Relaxed point defects in LaSe2 (P21/c)

Each is one defect in a periodic cell, named by the atoms that it adds and removes. Nearby atoms may have rearranged, and its site needn't be the most stable one. Unless it was free, the lattice is the bulk crystal's, which may come from another functional.

One interstitial H atom (HLa16Se32, charge +1), loosely relaxed in r2SCAN:
49
Lattice="-0.0081 8.5729 -8.5603 0.0081 8.5729 8.5603 8.617 0 -8.5372" pbc="T T T"
Se 8.575 9.353 -16.132
Se 8.589 11.543 -13.815
Se 8.608 5.698 -11.814
La 6.232 7.662 -11.753
Se 8.571 10.018 -11.812
Se 5.476 5.42 -9.618
Se 5.477 9.701 -9.624
La 2.387 9.799 -9.648
Se 8.616 5.033 -7.555
Se 8.612 13.651 -7.559
La 6.213 3.089 -7.456
La 6.388 7.308 -7.509
Se 3.146 11.735 -7.455
La 6.238 11.721 -7.532
Se 3.177 7.534 -7.445
H 4.463 8.696 -6.268
Se 5.533 9.533 -5.453
La 2.381 5.255 -5.351
Se 5.465 5.352 -5.351
La 2.416 13.827 -5.359
Se 5.484 13.908 -5.35
Se 5.445 1.058 -5.349
Se 0.008 7.203 -5.279
La 2.207 9.565 -5.327
Se 8.574 11.478 -5.283
Se 8.543 9.966 -3.287
Se 3.126 3.261 -3.207
La 6.2 3.352 -3.195
Se 3.169 7.576 -3.224
Se 3.195 11.82 -3.216
Se 3.16 16.131 -3.191
La 6.264 7.58 -3.141
La 6.277 12 -3.13
Se 5.471 5.414 -1.061
La 2.399 5.511 -1.092
Se 5.496 9.7 -1.076
La 2.43 9.792 -1.084
La 2.421 14.07 -1.096
Se 0.037 3.545 -0.993
Se 0.057 7.835 -1.018
Se 0.042 12.16 -1.001
Se 0.002 9.374 0.933
La 6.227 7.404 1.112
Se 3.151 7.476 1.075
Se 3.148 11.779 1.076
La 2.362 9.531 3.188
Se 0.047 7.164 3.301
Se 0.01 5.663 5.316
Se 0.052 7.822 7.58

One interstitial H atom (HLa16Se32, charge -1), loosely relaxed in r2SCAN:
49
Lattice="-0.0081 8.5729 -8.5603 0.0081 8.5729 8.5603 8.617 0 -8.5372" pbc="T T T"
Se 8.597 9.549 -15.831
Se 8.61 11.401 -13.965
Se 8.611 5.637 -11.933
La 6.06 7.525 -11.759
Se 8.595 9.467 -11.597
Se 8.608 7.76 -9.895
Se 8.612 11.997 -9.845
Se 8.614 3.545 -9.662
Se 5.392 9.662 -9.65
Se 5.402 5.392 -9.645
Se 8.604 16.163 -9.3
Se 8.613 9.473 -7.561
La 6.257 11.749 -7.597
La 6.281 3.188 -7.497
Se 3.156 7.509 -7.472
La 6.274 7.458 -7.484
Se 3.146 11.767 -7.546
Se 8.605 13.757 -7.271
H 8.591 10.597 -6.406
La 2.278 13.81 -5.457
Se 5.553 5.338 -5.376
La 2.518 5.365 -5.371
Se 5.56 9.672 -5.38
Se 5.375 13.927 -5.367
Se 5.387 1.049 -5.339
Se 8.617 7.214 -5.261
La 2.462 9.587 -5.325
Se -0.003 7.29 -5.122
La 6.262 3.209 -3.253
Se 8.614 5.352 -3.322
Se 3.155 3.256 -3.23
Se 3.3 7.545 -3.22
Se 8.614 10.016 -3.2
Se 3.13 11.79 -3.242
La 6.214 11.871 -3.235
Se 3.016 16.095 -3.198
La 6.467 7.622 -3.113
La 2.463 5.466 -1.156
La 2.227 1.153 -1.066
Se 5.527 5.397 -1.073
La 2.386 9.763 -1.064
La 2.267 14.01 -1.075
Se 5.508 9.712 -1.035
Se 0.001 5.302 0.71
Se 3.111 7.501 1.044
La 6.22 7.455 1.141
Se 3.143 11.781 1.076
Se 0.004 12.09 3.126
La 2.253 9.592 3.237

One interstitial H atom (HLa16Se32, atomic moments summing to 0.7 μB), loosely relaxed in r2SCAN:
49
Lattice="-0.0081 8.5729 -8.5603 0.0081 8.5729 8.5603 8.617 0 -8.5372" pbc="T T T"
Se 8.603 9.675 -15.675
Se 8.597 11.535 -13.972
Se 8.598 7.409 -13.716
Se 8.613 5.643 -11.979
La 6.092 7.546 -11.779
Se 8.591 7.679 -9.83
Se 5.431 5.383 -9.678
Se 8.601 11.87 -9.727
Se 8.607 3.451 -9.632
Se 5.433 9.672 -9.621
La 2.325 9.714 -9.533
Se 8.589 16.12 -9.455
Se 8.616 5.32 -7.915
La 6.233 3.215 -7.507
Se 3.133 7.52 -7.502
La 6.214 7.459 -7.505
Se 3.193 11.782 -7.511
La 6.3 11.775 -7.533
H 8.579 10.612 -6.299
La 2.398 5.37 -5.462
La 2.375 13.865 -5.498
Se 5.472 5.343 -5.397
Se 5.452 13.933 -5.384
Se 5.377 1.09 -5.326
Se 8.604 7.227 -5.327
La 2.463 9.611 -5.27
Se 5.553 9.653 -5.349
Se 8.598 11.985 -5.309
Se 8.618 5.392 -3.553
Se 3.114 3.243 -3.226
La 6.202 3.24 -3.241
Se 3.235 7.533 -3.218
La 6.338 7.54 -3.174
Se 3.161 11.782 -3.24
La 6.281 11.815 -3.221
Se 3.071 16.095 -3.226
Se -0.001 9.632 -2.883
Se 8.612 9.695 -2.849
La 2.463 5.424 -1.188
La 2.359 13.974 -1.214
Se 5.509 5.379 -1.097
La 2.436 9.705 -0.982
Se 5.502 9.679 -1.022
Se 0.006 14.033 0.726
Se 3.13 7.491 1.052
La 6.208 7.516 1.123
Se 0.02 9.351 1.109
Se 3.112 11.793 1.071
La 2.236 9.627 3.325
